Relaxed structures: Ba2TiMnSe6

The outermost plane of Se on both faces of a (10-10) film of Ba2TiMnSe6 was replaced by S or Te. The film has 20 atoms in its cell. They relaxed, at the in-plane lattice that an earlier step gave it.

A (10-10) film of Ba2TiMnSe6, about 12 Å thick, spin-polarized, not the ground state, relaxed in PBEsol:
20
Lattice="6.9092 0 0 0 5.8442 0 0 0 23.0225" pbc="T T F"
Se 3.455 4.199 6.464
Ba 0 4.18 6.971
Se 1.689 1.147 7.411
Se 5.221 1.147 7.411
Ti 3.455 2.628 8.396
Mn 3.455 5.593 8.462
Se 1.764 4.2 9.598
Se 5.145 4.2 9.598
Ba 0 1.295 10.433
Se 3.455 1.165 10.451
Ba 3.455 4.55 12.59
Se 0 4.679 12.572
Se 1.691 1.644 13.424
Se 5.219 1.644 13.424
Mn 0 0.251 14.561
Ti 0 3.217 14.627
Se 1.766 4.697 15.612
Se 5.143 4.697 15.612
Ba 3.455 1.664 16.051
Se 0 1.645 16.559

A (10-10) film of Ba2TiMnSe6, about 12 Å thick, with S for the outermost Se, spin-polarized, relaxed in PBEsol:
20
Lattice="6.9092 0 0 0 5.8442 0 0 0 23.0945" pbc="T T F"
S 3.455 4.169 6.647
Ba 0 4.137 7.035
Se 1.688 1.103 7.43
Se 5.221 1.103 7.43
Ti 3.455 2.604 8.355
Mn 3.455 5.535 8.508
Se 1.77 4.153 9.655
Se 5.139 4.153 9.655
Se 3.455 1.14 10.453
Ba 0 1.26 10.458
Ba 3.455 4.584 12.636
Se 0 4.704 12.642
Se 1.685 1.691 13.44
Se 5.224 1.691 13.44
Mn 0 0.309 14.587
Ti 0 3.24 14.74
Se 1.766 4.742 15.665
Se 5.143 4.742 15.665
Ba 3.455 1.707 16.059
S 0 1.675 16.447

A (10-10) film of Ba2TiMnSe6, about 12 Å thick, with Te for the outermost Se, spin-polarized, relaxed in PBEsol:
20
Lattice="6.9092 0 0 0 5.8442 0 0 0 23.0945" pbc="T T F"
Te 3.455 4.392 6.273
Ba 0 4.398 6.959
Se 1.699 1.382 7.479
Se 5.21 1.382 7.479
Mn 3.455 5.831 8.46
Ti 3.455 2.812 8.618
Se 1.753 4.428 9.591
Se 5.156 4.428 9.591
Ba 0 1.396 10.511
Se 3.455 1.331 10.577
Se 0 4.514 12.517
Ba 3.455 4.449 12.584
Se 1.701 1.417 13.503
Se 5.208 1.417 13.503
Ti 0 3.032 14.476
Mn 0 0.013 14.634
Se 1.756 4.462 15.615
Se 5.153 4.462 15.615
Ba 3.455 1.446 16.135
Te 0 1.452 16.822
